Relaxed structures: Pnma NiSi(011) on Pnma Ni3B(010)

2 cells of NiSi(011) on 3 of Ni3B(010), with [100] along [100]; the film is strained by +0.6% and +0.1% in the plane and −0.2% along its normal. The learned potential PET-MAD placed the film on the substrate, for up to three pairs of terminations. DFT then relaxed up to 6 Å on each side of the interface, with the rest of the substrate held and the rest of the film rigid, and the same atoms of each slab alone.

The interface (24 B, 112 Ni and 40 Si atoms), relaxed in r2SCAN+rVV10:
176
Lattice="0 5.1392 0 -12.9831 0 0 0 0 40.32" pbc="T T F"
Ni -10.262 2.408 7.233
Ni -5.935 2.408 7.233
Ni -1.607 2.408 7.233
Ni -9.217 4.976 7.23
Ni -4.889 4.976 7.23
Ni -0.561 4.976 7.23
B -10.988 0.619 7.379
B -6.66 0.619 7.379
B -2.333 0.619 7.379
B -12.818 3.189 7.377
B -8.49 3.189 7.377
B -4.162 3.189 7.377
Ni -12.342 1.612 8.328
Ni -8.014 1.612 8.328
Ni -3.686 1.612 8.328
Ni -11.466 4.181 8.328
Ni -7.138 4.181 8.328
Ni -2.811 4.181 8.328
Ni -10.167 0.917 9.265
Ni -5.839 0.917 9.265
Ni -1.511 0.917 9.265
Ni -9.313 3.49 9.265
Ni -4.986 3.49 9.265
Ni -0.658 3.49 9.265
Ni -12.411 0.148 10.449
Ni -8.084 0.148 10.449
Ni -3.756 0.148 10.449
Ni -11.393 2.716 10.448
Ni -7.066 2.716 10.448
Ni -2.738 2.716 10.448
B -8.911 1.964 10.478
B -4.584 1.964 10.478
B -0.256 1.964 10.478
B -10.569 4.532 10.482
B -6.241 4.532 10.482
B -1.913 4.532 10.482
Ni -10.15 0.927 11.692
Ni -5.822 0.927 11.692
Ni -1.494 0.927 11.692
Ni -9.325 3.496 11.692
Ni -4.997 3.496 11.692
Ni -0.669 3.496 11.692
Ni -12.314 1.643 12.5
Ni -7.986 1.643 12.5
Ni -3.658 1.643 12.5
Ni -11.489 4.213 12.5
Ni -7.161 4.213 12.5
Ni -2.833 4.213 12.5
B -11.085 0.605 13.731
B -6.758 0.605 13.731
B -2.43 0.605 13.731
Ni -10.254 2.431 13.731
Ni -5.927 2.431 13.731
Ni -1.599 2.431 13.731
B -12.717 3.174 13.731
B -8.389 3.174 13.731
B -4.061 3.174 13.731
Ni -9.22 5.001 13.731
Ni -4.893 5.001 13.731
Ni -0.565 5.001 13.731
Ni -12.316 1.62 14.947
Ni -3.667 1.633 14.943
Ni -7.968 1.663 14.993
Ni -11.488 4.217 14.952
Ni -7.167 4.229 14.985
Ni -2.845 4.216 14.962
Ni -5.009 3.467 15.743
Ni -0.689 3.473 15.732
Ni -10.107 0.907 15.773
Ni -1.515 0.93 15.767
Ni -5.834 0.954 15.796
Ni -9.311 3.517 15.781
Ni -11.391 2.658 16.922
B -10.629 4.51 16.946
Ni -12.46 0.108 16.973
Ni -3.776 0.211 16.982
B -0.252 1.913 16.952
B -8.89 1.977 17.001
Ni -2.781 2.688 16.99
B -6.171 4.543 16.956
B -1.922 4.55 16.956
Ni -8.018 0.155 17.142
B -4.677 1.946 17.078
Ni -7.042 2.743 17.124
Ni -0.739 3.417 18.116
Ni -4.882 3.541 18.12
Ni -10.107 0.865 18.215
Ni -9.459 3.481 18.214
Ni -1.434 0.949 18.302
Ni -5.897 0.843 18.35
Ni -11.664 4.075 18.93
Ni -2.81 4.258 18.881
Ni -12.212 1.691 18.978
Ni -3.655 1.708 19.137
Ni -8.063 1.939 19.284
Ni -6.648 3.734 19.497
Si -8.372 4.967 19.512
Si -4.581 4.941 20.039
Si -0.967 4.391 20.127
Si -10.819 0.303 20.331
Ni -9.641 3.506 20.843
Ni -6.392 0.862 20.933
Ni -3.081 3.385 21.046
Ni -2.413 0.796 21.136
Ni -12.844 0.954 21.156
Ni -12.193 3.564 21.321
Ni -8.977 0.922 21.445
Ni -5.589 3.51 21.539
Si -7.634 2.704 21.608
Si -4.368 1.707 21.865
Si -1.182 2.573 21.96
Si -10.898 1.934 22.073
Si -9.14 4.357 22.926
Si -5.905 0.031 22.994
Si -2.68 4.431 22.955
Si -12.385 5.097 23.061
Ni -1.345 0.946 23.722
Ni -7.843 0.938 23.763
Ni -11.089 3.444 23.799
Ni -4.573 3.43 23.781
Ni -7.233 3.5 23.926
Ni -10.473 0.879 24.087
Ni -4.009 0.869 24.067
Ni -0.782 3.501 24.105
Si -5.962 1.841 24.824
Si -2.715 2.543 24.842
Si -9.133 2.571 24.825
Si -12.434 1.825 24.855
Si -10.784 4.4 25.809
Si -4.293 4.4 25.809
Si -7.536 5.124 25.808
Si -1.045 5.124 25.808
Ni -9.48 0.941 26.579
Ni -2.989 0.941 26.579
Ni -12.732 3.439 26.583
Ni -6.24 3.439 26.583
Ni -12.152 0.874 26.934
Ni -5.66 0.874 26.934
Ni -8.902 3.518 26.93
Ni -2.41 3.518 26.93
Si -7.607 1.833 27.705
Si -1.115 1.833 27.705
Si -10.847 2.555 27.703
Si -4.356 2.555 27.703
Si -12.444 4.409 28.645
Si -5.952 4.409 28.645
Si -9.2 5.119 28.644
Si -2.708 5.119 28.644
Ni -11.129 0.933 29.427
Ni -4.638 0.933 29.427
Ni -7.884 3.457 29.425
Ni -1.393 3.457 29.425
Ni -7.31 0.857 29.753
Ni -0.818 0.857 29.753
Ni -10.554 3.53 29.753
Ni -4.063 3.53 29.753
Si -9.243 1.852 30.471
Si -2.751 1.852 30.471
Si -12.491 2.537 30.468
Si -5.999 2.537 30.468
Si -7.446 4.42 31.544
Si -0.954 4.42 31.544
Si -10.691 5.108 31.545
Si -4.2 5.108 31.545
Ni -12.626 0.982 32.203
Ni -6.135 0.982 32.203
Ni -9.381 3.408 32.206
Ni -2.889 3.408 32.206
Ni -8.744 0.911 32.446
Ni -2.252 0.911 32.446
Ni -11.989 3.477 32.442
Ni -5.497 3.477 32.442
Si -10.696 1.793 33.168
Si -4.205 1.793 33.168
Si -7.45 2.596 33.165
Si -0.958 2.596 33.165

The strained slab of Pnma NiSi(011) alone (40 Ni and 40 Si atoms), relaxed in r2SCAN+rVV10:
80
Lattice="0 5.1392 0 -12.9831 0 0 0 0 25.92" pbc="T T F"
Si -7.742 4.341 6.453
Si -1.251 4.341 6.453
Si -10.989 5.13 6.453
Si -4.498 5.13 6.453
Ni -12.932 0.873 7.245
Ni -6.44 0.873 7.245
Ni -9.686 3.459 7.244
Ni -3.195 3.459 7.244
Ni -9.045 0.815 7.476
Ni -2.554 0.815 7.476
Ni -12.291 3.517 7.479
Ni -5.8 3.517 7.479
Si -10.98 1.813 8.142
Si -4.488 1.813 8.142
Si -7.735 2.518 8.141
Si -1.243 2.518 8.141
Si -9.186 4.402 9.201
Si -2.695 4.402 9.201
Si -12.432 5.07 9.202
Si -5.94 5.07 9.202
Ni -7.872 0.927 9.953
Ni -1.38 0.927 9.953
Ni -11.117 3.405 9.954
Ni -4.626 3.405 9.954
Ni -10.544 0.853 10.274
Ni -4.053 0.853 10.274
Ni -7.298 3.479 10.272
Ni -0.807 3.479 10.272
Si -9.23 2.523 11.05
Si -2.739 2.523 11.05
Si -12.476 1.809 11.051
Si -5.985 1.809 11.051
Si -10.822 4.373 12.015
Si -4.331 4.373 12.015
Si -7.574 5.098 12.014
Si -1.082 5.098 12.014
Ni -9.518 0.915 12.785
Ni -3.026 0.915 12.785
Ni -12.769 3.413 12.789
Ni -6.278 3.413 12.789
Ni -12.19 0.848 13.139
Ni -5.698 0.848 13.139
Ni -8.94 3.492 13.136
Ni -2.448 3.492 13.136
Si -7.644 1.807 13.911
Si -1.153 1.807 13.911
Si -10.885 2.529 13.908
Si -4.394 2.529 13.908
Si -9.238 5.092 14.85
Si -2.746 5.092 14.85
Si -12.481 4.383 14.85
Si -5.99 4.383 14.85
Ni -11.167 0.907 15.633
Ni -4.676 0.907 15.633
Ni -7.922 3.431 15.63
Ni -1.431 3.431 15.63
Ni -7.348 0.83 15.959
Ni -0.856 0.83 15.959
Ni -10.592 3.504 15.959
Ni -4.101 3.504 15.959
Si -9.28 1.825 16.676
Si -2.789 1.825 16.676
Si -12.529 2.511 16.674
Si -6.037 2.511 16.674
Si -7.483 4.394 17.75
Si -0.992 4.394 17.75
Si -10.729 5.082 17.751
Si -4.237 5.082 17.751
Ni -12.664 0.956 18.409
Ni -6.172 0.956 18.409
Ni -9.418 3.382 18.412
Ni -2.927 3.382 18.412
Ni -12.026 3.45 18.648
Ni -5.535 3.45 18.648
Ni -8.782 0.885 18.652
Ni -2.29 0.885 18.652
Si -10.734 1.767 19.373
Si -4.242 1.767 19.373
Si -7.488 2.57 19.371
Si -0.996 2.57 19.371

The interface (24 B, 112 Ni and 40 Si atoms), relaxed in r2SCAN+rVV10:
176
Lattice="0 5.1392 0 -12.9831 0 0 0 0 40.32" pbc="T T F"
Ni -12.298 1.649 7.072
Ni -7.971 1.649 7.072
Ni -3.643 1.649 7.072
Ni -11.513 4.216 7.072
Ni -7.185 4.216 7.072
Ni -2.857 4.216 7.072
B -11.1 0.611 8.229
B -6.772 0.611 8.229
B -2.444 0.611 8.229
Ni -10.219 2.423 8.156
Ni -5.891 2.423 8.156
Ni -1.563 2.423 8.156
B -12.71 3.183 8.23
B -8.383 3.183 8.23
B -4.055 3.183 8.23
Ni -9.261 4.995 8.157
Ni -4.934 4.995 8.157
Ni -0.606 4.995 8.157
Ni -12.324 1.638 9.458
Ni -7.996 1.638 9.458
Ni -3.668 1.638 9.458
Ni -11.483 4.205 9.458
Ni -7.155 4.205 9.458
Ni -2.827 4.205 9.458
Ni -10.155 0.93 10.223
Ni -5.828 0.93 10.223
Ni -1.5 0.93 10.223
Ni -9.323 3.501 10.224
Ni -4.996 3.501 10.224
Ni -0.668 3.501 10.224
Ni -12.421 0.144 11.467
Ni -8.094 0.144 11.467
Ni -3.766 0.144 11.467
B -8.919 1.967 11.452
B -4.591 1.967 11.452
B -0.263 1.967 11.452
Ni -11.383 2.713 11.467
Ni -7.055 2.713 11.467
Ni -2.727 2.713 11.467
B -10.559 4.537 11.454
B -6.232 4.537 11.454
B -1.904 4.537 11.454
Ni -10.15 0.927 12.681
Ni -5.822 0.927 12.681
Ni -1.494 0.927 12.681
Ni -9.325 3.496 12.681
Ni -4.997 3.496 12.681
Ni -0.669 3.496 12.681
Ni -12.314 1.643 13.488
Ni -7.986 1.643 13.488
Ni -3.658 1.643 13.488
Ni -11.489 4.213 13.488
Ni -7.161 4.213 13.488
Ni -2.833 4.213 13.488
B -11.097 0.589 14.734
B -6.758 0.605 14.717
B -2.429 0.614 14.714
Ni -10.246 2.416 14.71
Ni -5.931 2.438 14.721
Ni -1.612 2.445 14.704
B -12.736 3.167 14.711
B -8.381 3.168 14.731
B -4.068 3.185 14.707
Ni -9.212 4.995 14.71
Ni -4.893 5.014 14.709
Ni -0.556 5.005 14.721
Ni -3.672 1.667 15.938
Ni -2.849 4.232 15.949
Ni -7.968 1.642 15.965
Ni -12.309 1.658 15.96
Ni -11.502 4.17 15.954
Ni -7.157 4.221 15.962
Ni -10.148 0.882 16.72
Ni -1.532 0.941 16.72
Ni -5.812 0.943 16.756
Ni -9.312 3.47 16.761
Ni -4.986 3.531 16.754
Ni -0.704 3.494 16.759
B -10.653 4.394 17.836
B -8.915 1.924 17.909
B -0.386 1.986 17.924
B -1.912 4.532 17.925
Ni -12.478 0.107 17.98
Ni -3.765 0.216 18.02
B -4.711 2.057 17.992
Ni -2.806 2.747 18.016
B -6.145 4.544 17.963
Ni -7.997 0.131 18.057
Ni -11.445 2.615 18.149
Ni -7.007 2.744 18.051
Ni -10.176 0.667 19.074
Ni -5.832 0.88 19.247
Ni -1.691 0.9 19.174
Ni -9.266 3.462 19.216
Ni -0.747 3.487 19.304
Ni -4.852 3.644 19.315
Si -12.658 1.326 19.84
Si -7.851 1.582 19.891
Si -3.806 1.683 20.006
Si -10.458 2.144 20.608
Ni -2.776 0.058 21.159
Ni -9.15 0.246 21.239
Ni -6.073 2.689 21.159
Ni -2.037 2.62 21.274
Ni -5.212 0.188 21.433
Ni -12.405 2.879 21.418
Ni -11.712 0.349 21.604
Ni -8.566 2.784 21.67
Si -0.788 4.533 21.805
Si -4.019 3.517 21.938
Si -7.178 4.506 22.015
Si -10.458 3.811 22.277
Si -2.17 1.123 23.027
Si -5.4 1.774 23.076
Si -8.607 1.101 23.211
Si -11.894 1.855 23.288
Ni -4.077 0.118 23.85
Ni -7.291 2.812 23.882
Ni -0.866 2.814 23.853
Ni -10.58 0.176 23.976
Ni -0.286 0.222 24.132
Ni -6.718 0.211 24.216
Ni -3.506 2.702 24.152
Ni -9.966 2.751 24.261
Si -2.203 4.404 24.939
Si -11.967 3.708 24.994
Si -5.404 3.671 24.968
Si -8.635 4.405 25.011
Si -10.271 1.118 25.947
Si -3.779 1.118 25.947
Si -7.022 1.842 25.946
Si -0.531 1.842 25.946
Ni -12.218 0.157 26.721
Ni -5.726 0.157 26.721
Ni -8.967 2.799 26.717
Ni -2.475 2.799 26.717
Ni -8.388 0.237 27.068
Ni -1.897 0.237 27.068
Ni -11.638 2.731 27.072
Ni -5.147 2.731 27.072
Si -7.093 3.691 27.843
Si -0.602 3.691 27.843
Si -10.334 4.413 27.841
Si -3.842 4.413 27.841
Si -11.93 1.128 28.782
Si -5.438 1.128 28.782
Si -8.686 1.837 28.782
Si -2.195 1.837 28.782
Ni -7.371 0.176 29.562
Ni -0.879 0.176 29.562
Ni -10.616 2.79 29.565
Ni -4.124 2.79 29.565
Ni -10.041 0.248 29.891
Ni -3.549 0.248 29.891
Ni -6.796 2.714 29.891
Ni -0.305 2.714 29.891
Si -8.729 3.709 30.609
Si -2.237 3.709 30.609
Si -11.977 4.395 30.606
Si -5.486 4.395 30.606
Si -6.932 1.138 31.682
Si -0.44 1.138 31.682
Si -10.178 1.827 31.683
Si -3.686 1.827 31.683
Ni -8.867 0.127 32.344
Ni -2.375 0.127 32.344
Ni -12.112 2.84 32.341
Ni -5.621 2.84 32.341
Ni -11.475 0.195 32.58
Ni -4.983 0.195 32.58
Ni -8.23 2.769 32.584
Ni -1.739 2.769 32.584
Si -10.182 3.65 33.306
Si -3.691 3.65 33.306
Si -6.936 4.454 33.303
Si -0.445 4.454 33.303

The interface (24 B, 112 Ni and 40 Si atoms), relaxed in r2SCAN+rVV10:
176
Lattice="0 5.1392 0 -12.9831 0 0 0 0 40.32" pbc="T T F"
Ni -10.099 0.912 7.185
Ni -5.771 0.912 7.185
Ni -1.444 0.912 7.185
Ni -9.376 3.484 7.185
Ni -5.048 3.484 7.185
Ni -0.72 3.484 7.185
Ni -12.272 1.646 7.764
Ni -7.945 1.646 7.764
Ni -3.617 1.646 7.764
Ni -11.529 4.216 7.766
Ni -7.202 4.216 7.766
Ni -2.874 4.216 7.766
B -11.095 0.588 9.018
B -6.768 0.588 9.018
B -2.44 0.588 9.018
B -12.709 3.156 9.016
B -8.381 3.156 9.016
B -4.053 3.156 9.016
Ni -10.277 2.427 9.071
Ni -5.949 2.427 9.071
Ni -1.621 2.427 9.071
Ni -9.197 4.996 9.071
Ni -4.869 4.996 9.071
Ni -0.541 4.996 9.071
Ni -12.322 1.637 10.269
Ni -7.995 1.637 10.269
Ni -3.667 1.637 10.269
Ni -11.482 4.207 10.269
Ni -7.154 4.207 10.269
Ni -2.826 4.207 10.269
Ni -10.157 0.929 11.071
Ni -5.829 0.929 11.071
Ni -1.501 0.929 11.071
Ni -9.319 3.499 11.071
Ni -4.991 3.499 11.071
Ni -0.663 3.499 11.071
Ni -12.418 0.138 12.294
Ni -8.091 0.138 12.294
Ni -3.763 0.138 12.294
B -8.922 1.965 12.294
B -4.594 1.965 12.294
B -0.266 1.965 12.294
Ni -11.384 2.708 12.294
Ni -7.056 2.708 12.294
Ni -2.729 2.708 12.294
B -10.553 4.535 12.294
B -6.225 4.535 12.294
B -1.898 4.535 12.294
Ni -10.15 0.927 13.525
Ni -5.822 0.927 13.525
Ni -1.494 0.927 13.525
Ni -9.325 3.496 13.525
Ni -4.997 3.496 13.525
Ni -0.669 3.496 13.525
Ni -12.319 1.633 14.31
Ni -3.668 1.658 14.332
Ni -11.498 4.211 14.307
Ni -2.844 4.247 14.327
Ni -7.969 1.638 14.357
Ni -7.152 4.188 14.356
B -11.088 0.585 15.532
Ni -10.251 2.405 15.492
Ni -1.626 2.458 15.538
B -12.754 3.18 15.497
B -4.063 3.22 15.541
B -6.742 0.583 15.555
B -2.457 0.643 15.568
B -8.355 3.127 15.605
Ni -9.195 4.97 15.551
Ni -4.889 5.037 15.615
Ni -0.576 5.033 15.576
Ni -5.909 2.431 15.653
Ni -11.499 4.165 16.736
Ni -12.285 1.695 16.76
Ni -3.671 1.754 16.798
Ni -2.825 4.258 16.78
Ni -7.907 1.575 16.864
Ni -7.169 4.234 16.856
Ni -10.173 0.873 17.516
Ni -9.382 3.33 17.506
Ni -1.477 1.038 17.611
Ni -0.692 3.479 17.574
Ni -5.729 0.901 17.803
Ni -4.995 3.617 17.777
B -10.61 4.431 18.578
Ni -12.537 0.093 18.674
B -8.931 1.876 18.668
B -0.141 2.061 18.735
Ni -3.458 0.322 18.792
Ni -2.726 2.886 18.842
B -6.526 4.513 18.793
B -4.588 2.106 18.898
Ni -11.249 2.57 18.947
B -1.628 4.558 18.895
Ni -8.481 4.972 18.888
Ni -7.04 2.646 18.96
Si -5.136 0.372 20.138
Si -1.676 1.191 20.055
Si -11.168 0.401 20.292
Si -8.167 1.272 20.493
Ni -3.694 2 20.912
Ni -6.929 4.523 20.948
Ni -0.406 4.587 20.922
Ni -12.738 2.005 20.985
Ni -3.009 4.596 21.107
Ni -10.137 2.144 21.21
Ni -6.252 1.988 21.388
Ni -9.46 4.697 21.419
Si -1.704 2.93 21.924
Si -11.52 3.731 21.991
Si -4.916 3.69 21.972
Si -8.184 3.006 22.153
Si -0.065 0.458 22.913
Si -3.284 1.06 22.924
Si -6.522 0.374 23.021
Si -9.762 1.1 23.13
Ni -1.976 4.556 23.737
Ni -11.714 2.086 23.759
Ni -5.203 2.067 23.781
Ni -8.455 4.568 23.852
Ni -1.409 1.992 24.082
Ni -11.173 4.645 24.137
Ni -4.629 4.634 24.095
Ni -7.869 2.003 24.189
Si -3.33 2.949 24.871
Si -9.843 2.975 24.909
Si -6.543 3.68 24.909
Si -0.117 3.674 24.864
Si -8.205 0.391 25.859
Si -1.714 0.391 25.859
Si -11.448 1.116 25.858
Si -4.957 1.116 25.858
Ni -6.901 2.072 26.629
Ni -0.409 2.072 26.629
Ni -10.152 4.57 26.633
Ni -3.661 4.57 26.633
Ni -9.573 2.005 26.984
Ni -3.081 2.005 26.984
Ni -12.814 4.649 26.98
Ni -6.322 4.649 26.98
Si -11.519 2.964 27.755
Si -5.027 2.964 27.755
Si -8.268 3.687 27.753
Si -1.776 3.687 27.753
Si -9.864 0.401 28.695
Si -3.373 0.401 28.695
Si -6.621 1.11 28.694
Si -0.129 1.11 28.694
Ni -8.55 2.064 29.477
Ni -2.058 2.064 29.477
Ni -11.796 4.588 29.475
Ni -5.305 4.588 29.475
Ni -11.222 1.988 29.804
Ni -4.731 1.988 29.804
Ni -7.975 4.661 29.803
Ni -1.484 4.661 29.803
Si -6.663 2.983 30.521
Si -0.172 2.983 30.521
Si -9.912 3.668 30.518
Si -3.42 3.668 30.518
Si -11.358 0.412 31.594
Si -4.866 0.412 31.594
Si -8.112 1.1 31.595
Si -1.621 1.1 31.595
Ni -10.047 2.113 32.254
Ni -3.555 2.113 32.254
Ni -6.801 4.539 32.256
Ni -0.31 4.539 32.256
Ni -12.656 2.042 32.496
Ni -6.165 2.042 32.496
Ni -9.409 4.608 32.492
Ni -2.918 4.608 32.492
Si -8.117 2.924 33.218
Si -1.625 2.924 33.218
Si -11.362 3.727 33.215
Si -4.871 3.727 33.215
